Relaxed surfaces of Zr8O3N2 (C2/m)

Miller indices refer to the conventional cell with roughly a = 10.6 Å, b = 6.5 Å, c = 5.7 Å, beta = 90.3°. A slab's termination, or an adsorbate's site, needn't be the most stable one. Unless it was free, the lattice is the bulk crystal's, which may come from another functional.

A (22-1) slab (10 N, 15 O and 40 Zr atoms), relaxed in r2SCAN with the first 26 atoms held:
65
Lattice="6.1756 0 0 2.712 12.5859 0 0 0 26.4274" pbc="T T F"
Zr 8.581 12.487 11.034
Zr 4.988 3.127 11.1
Zr 4.151 6.185 11.054
Zr 3.271 9.396 11.078
O 0.822 1.955 11.229
O 6.149 5.089 11.254
O 5.3 8.223 11.279
Zr 2.851 0.782 11.43
Zr 7.31 7.051 11.408
Zr 1.971 3.993 11.454
Zr 6.428 10.276 11.474
N 3.849 4.452 12.524
N 8.422 10.815 12.469
Zr 5.842 4.991 13.519
Zr 4.124 11.274 13.538
Zr 0.532 1.899 13.563
Zr 4.961 8.216 13.584
O 6.971 7.044 13.714
O 6.122 10.178 13.739
O 2.561 0.726 13.763
Zr 2.824 5.871 13.914
Zr 8.12 9.082 13.939
Zr 7.283 12.14 13.893
Zr 3.689 2.779 13.958
N 5.683 3.318 14.953
N 3.822 9.541 15.008
N 2.408 0.656 7.807
N 6.687 6.891 7.856
Zr 2.386 7.37 8.484
Zr 4.194 1.071 8.613
O 3.55 9.378 8.645
O 5.257 3.096 8.724
Zr 3.313 4.252 8.746
O 8.789 12.53 8.67
Zr 7.809 10.513 8.801
Zr 1.153 1.873 8.931
Zr 5.57 8.27 8.944
Zr 4.691 11.489 8.917
Zr 6.437 5.174 8.973
N 2.236 5.711 9.955
N 6.559 11.928 10.005
Zr 1.399 3.779 16.002
Zr 6.682 6.994 16.03
Zr 5.842 10.068 15.988
Zr 2.21 0.707 16.083
O 3.392 2.611 16.21
O 2.509 5.818 16.222
O 6.939 12.173 16.219
Zr 5.402 1.588 16.441
Zr 4.518 4.638 16.394
Zr 3.64 7.854 16.429
Zr 2.792 10.963 16.399
N 5.661 8.418 17.448
N 1.12 2.082 17.524
Zr 3.141 2.714 18.434
Zr 2.306 5.838 18.428
Zr 7.61 8.89 18.423
Zr 6.758 11.994 18.447
Zr 0.958 0.35 18.828
Zr 6.301 3.531 18.786
Zr 5.343 6.659 18.758
Zr 4.502 9.768 18.752
O 2.57 10.963 18.831
O 4.338 4.635 18.859
O 3.373 7.779 18.928

A (021) slab (8 N, 12 O and 32 Zr atoms), relaxed in r2SCAN:
52
Lattice="8.3593 0 0 1.7934 8.2052 0 0 0 25.3903" pbc="T T F"
Zr 8.409 5.141 7.724
Zr 2.612 7.245 7.749
Zr 3.453 1.01 7.808
Zr 5.852 2.997 7.79
O 3.794 3.101 8.313
N 5.54 0.993 8.432
N 2.093 5.285 8.359
O 1.312 1.048 8.535
O 6.36 5.054 8.46
Zr 1.741 3.219 9.245
Zr 4.198 5.186 9.309
Zr 6.917 7.187 9.31
Zr 7.51 1.045 9.464
Zr 1.376 6.201 10.336
Zr 4.607 2.061 10.389
Zr 7.179 4.053 10.378
Zr 3.888 8.147 10.402
N 3.509 6.104 11.246
O 0.015 0.014 11.33
O 2.513 2.032 11.299
N 6.665 2.083 11.288
O 7.63 6.15 11.356
Zr 2.973 4.151 12.143
Zr 6.245 0.07 12.184
Zr 8.762 2.072 12.234
Zr 5.476 6.16 12.24
Zr 3.363 0.96 13.247
Zr 5.933 3.039 13.157
Zr 8.45 5.041 13.206
Zr 2.654 7.156 13.151
O 8.859 7.165 14.035
N 8.03 3.028 14.103
O 3.823 3.078 14.091
O 6.32 5.097 14.06
N 4.621 7.212 14.145
Zr 7.516 1.057 15.012
Zr 1.729 3.05 15.001
Zr 4.241 5.169 14.988
Zr 6.753 7.115 15.055
Zr 7.185 4.066 15.927
Zr 4.595 1.892 16.146
Zr 9.572 6.129 16.08
Zr 3.931 8.13 16.082
O 8.335 0.056 16.93
O 5.024 4.063 16.855
N 9.155 4.117 16.958
N 6.036 8.031 17.032
O 2.541 2.01 17.077
Zr 0.483 2.114 17.601
Zr 2.883 4.101 17.583
Zr 5.517 6.071 17.641
Zr 8.079 8.175 17.666

A (023) slab (14 N, 21 O and 56 Zr atoms), relaxed in r2SCAN:
91
Lattice="10.5088 0 0 5.2228 11.262 0 0 0 24.8849" pbc="T T F"
Zr 1.444 1.071 7.644
Zr 6.667 1.201 7.629
N 2.508 2.843 7.635
Zr 3.882 4.386 7.598
Zr 9.072 4.537 7.634
Zr 11.594 6.705 7.646
O 5.177 8.399 7.63
N 8.061 2.747 7.657
O 5.283 2.874 7.735
Zr 6.472 6.753 7.695
Zr 9.107 10.135 7.673
Zr 14.532 10.135 7.682
O 10.474 8.447 7.78
N 7.857 0.01 8.997
Zr 3.944 1.809 9.139
O 5.202 5.551 9.076
O 10.457 5.664 9.139
Zr 3.788 7.465 9.136
N 7.923 11.203 9.124
O 0.015 0.008 9.152
Zr 9.257 1.852 9.18
Zr 11.781 3.745 9.151
Zr 6.677 3.778 9.166
Zr 11.836 9.459 9.189
Zr 9.057 7.509 9.254
Zr 6.516 9.363 9.256
Zr 1.391 0.883 10.763
Zr 6.649 0.964 10.791
O 5.256 2.847 10.8
Zr 3.875 4.695 10.823
N 7.752 8.432 10.817
O 10.467 8.492 10.84
N 13.164 8.457 10.776
Zr 9.118 10.279 10.772
Zr 14.385 10.328 10.772
O 10.516 2.783 10.858
Zr 9.146 4.704 10.856
Zr 6.516 6.597 10.879
Zr 11.788 6.625 10.855
Zr 3.886 1.901 12.43
N 13.028 5.636 12.392
O 5.223 5.652 12.442
Zr 3.86 7.492 12.387
Zr 9.104 7.525 12.424
Zr 11.856 9.39 12.375
O 10.481 11.258 12.433
O 10.474 0.047 12.452
Zr 9.099 1.914 12.509
Zr 6.586 3.813 12.498
Zr 11.851 3.78 12.461
N 7.927 5.669 12.493
Zr 6.56 9.403 12.455
O 10.487 2.813 14.045
Zr 3.93 4.708 14.006
Zr 9.167 4.68 14.03
Zr 11.808 6.601 14.029
O 10.439 8.522 14.027
Zr 1.328 1.025 14.113
Zr 6.569 0.977 14.113
N 7.791 2.847 14.109
N 2.694 2.873 14.068
Zr 6.57 6.61 14.062
O 5.19 8.458 14.085
Zr 14.305 10.341 14.094
Zr 9.055 10.421 14.122
Zr 3.929 1.942 15.629
Zr 11.898 3.796 15.631
O 5.208 0.035 15.733
Zr 9.118 1.846 15.696
Zr 6.658 3.84 15.749
O 10.498 5.641 15.746
Zr 3.769 7.527 15.719
Zr 9.173 7.56 15.734
Zr 6.502 9.496 15.746
Zr 11.698 9.452 15.704
N 2.523 0.102 15.761
O 5.244 5.754 15.809
N 7.875 0.033 15.888
O 10.481 2.858 17.105
O 5.163 8.431 17.15
Zr 1.339 1.169 17.212
Zr 6.423 1.169 17.203
Zr 3.973 4.552 17.19
Zr 9.36 4.6 17.239
N 12.894 8.557 17.228
Zr 9.002 10.234 17.24
O 5.269 2.906 17.255
Zr 11.883 6.768 17.251
Zr 6.563 6.919 17.287
N 7.938 8.462 17.25
Zr 14.288 10.104 17.256

A (211) slab (14 N, 21 O and 56 Zr atoms), relaxed in r2SCAN:
91
Lattice="8.6132 0 0 -1.1278 13.5652 0 0 0 26.6024" pbc="T T F"
O 3.417 0.498 7.825
Zr 2.942 9.065 7.931
Zr 7.884 2.061 7.997
N 6.134 3.374 8.198
Zr 7.452 5.18 8.247
Zr 2.54 12.054 8.234
N 1.182 10.28 8.301
O -1.091 13.564 8.278
Zr 4.993 1.485 8.738
Zr 0.095 8.292 8.788
Zr -0.478 11.579 8.905
Zr 4.429 4.557 8.982
O 0.571 6.125 9.204
O 4.364 12.871 9.31
Zr 1.888 0.8 9.394
Zr 5.577 7.554 9.512
Zr 1.204 3.968 9.709
Zr 4.894 10.679 9.743
N 3.776 8.783 9.891
N 0.051 2.088 10.01
O 6.152 5.39 10.005
Zr 7.42 0.182 10.246
Zr 2.502 6.928 10.195
Zr 6.806 3.259 10.577
Zr 1.905 10.047 10.559
O 3.132 4.729 10.81
O 6.792 11.566 10.779
Zr 7.978 6.205 11.151
Zr 3.138 13.002 11.221
Zr 3.673 2.546 11.378
Zr 7.4 9.366 11.36
N 2.466 0.654 11.555
N 6.176 7.51 11.683
O 3.746 10.844 11.659
Zr 4.962 5.619 11.937
Zr 0.095 12.38 11.909
Zr 0.671 1.937 12.131
Zr 4.356 8.704 12.135
O 5.522 3.414 12.481
O 0.695 10.193 12.5
Zr 1.854 4.877 12.774
Zr 5.592 11.666 12.794
Zr 6.144 1.216 12.991
Zr 1.222 7.98 12.985
N 0.035 6.085 13.22
O 2.464 2.735 13.301
N 3.766 12.951 13.383
Zr 7.398 4.255 13.612
Zr 2.579 11.056 13.617
Zr 3.074 0.594 13.829
Zr 6.821 7.37 13.809
O 8.02 2.057 14.121
O 3.106 8.843 14.102
Zr 4.257 3.533 14.471
Zr -0.555 10.332 14.467
Zr 3.706 6.656 14.693
Zr 7.451 13.417 14.665
O 0.055 8.192 14.943
N 6.238 11.526 14.92
N 2.462 4.817 15.047
Zr 1.255 2.924 15.224
Zr 5.014 9.669 15.242
Zr 0.663 6.034 15.381
Zr 4.435 12.831 15.451
O 1.797 0.742 15.792
O 5.621 7.469 15.823
Zr 6.735 2.211 16.025
Zr 1.895 8.989 16.044
Zr 6.122 5.289 16.357
Zr 1.299 12.108 16.407
O 7.389 0.08 16.598
N 4.877 3.382 16.593
N 0.024 10.253 16.712
Zr 3.725 1.503 16.893
Zr 7.52 8.357 16.859
Zr 6.837 11.482 17.09
Zr 3.04 4.671 17.209
O 8.05 6.165 17.292
O 3.23 12.911 17.399
Zr 0.499 0.913 17.62
Zr 4.279 7.457 17.697
Zr 3.705 10.743 17.814
Zr -0.065 3.985 17.864
O 4.892 5.472 18.325
N 2.619 8.756 18.302
Zr 6.089 0.291 18.356
N 7.407 2.097 18.405
Zr 1.261 6.982 18.369
Zr 5.658 3.409 18.606
Zr 0.859 9.971 18.671
O 1.512 4.973 18.778
